Relaxed crystal structures

NaCaAlF6 (P-31c), relaxed in r2SCAN:
{"group": "P-31c", "cell": {"a": 5.322, "c": 9.279}, "sites": [["Ca", "2b", 0, 0, 0], ["Na", "2c", "1/3", "2/3", 0.25], ["Al", "2d", "2/3", "1/3", 0.25], ["F", "12i", 0.3815, 0.059, 0.1382]]}

BaSr2Ca2F10 (I4/mmm), relaxed in r2SCAN:
{"group": "I4/mmm", "cell": {"a": 4.029, "c": 29.048}, "sites": [["Ba", "2a", 0, 0, 0], ["Sr", "4e", 0, 0, 0.3918], ["Ca", "4e", 0, 0, 0.2044], ["F", "4d", 0, 0.5, 0.25], ["F", "8g", 0, 0.5, 0.0576], ["F", "8g", 0, 0.5, 0.1585]]}

BaSr2Ca2F10 (R-3m), relaxed in r2SCAN:
{"group": "R-3m", "cell": {"a": 4.068, "c": 49.568}, "sites": [["Ba", "3a", 0, 0, 0], ["Sr", "6c", 0, 0, 0.406], ["Ca", "6c", 0, 0, 0.1967], ["F", "6c", 0, 0, 0.0554], ["F", "6c", 0, 0, 0.1506], ["F", "6c", 0, 0, 0.2435], ["F", "6c", 0, 0, 0.3548], ["F", "6c", 0, 0, 0.4559]]}
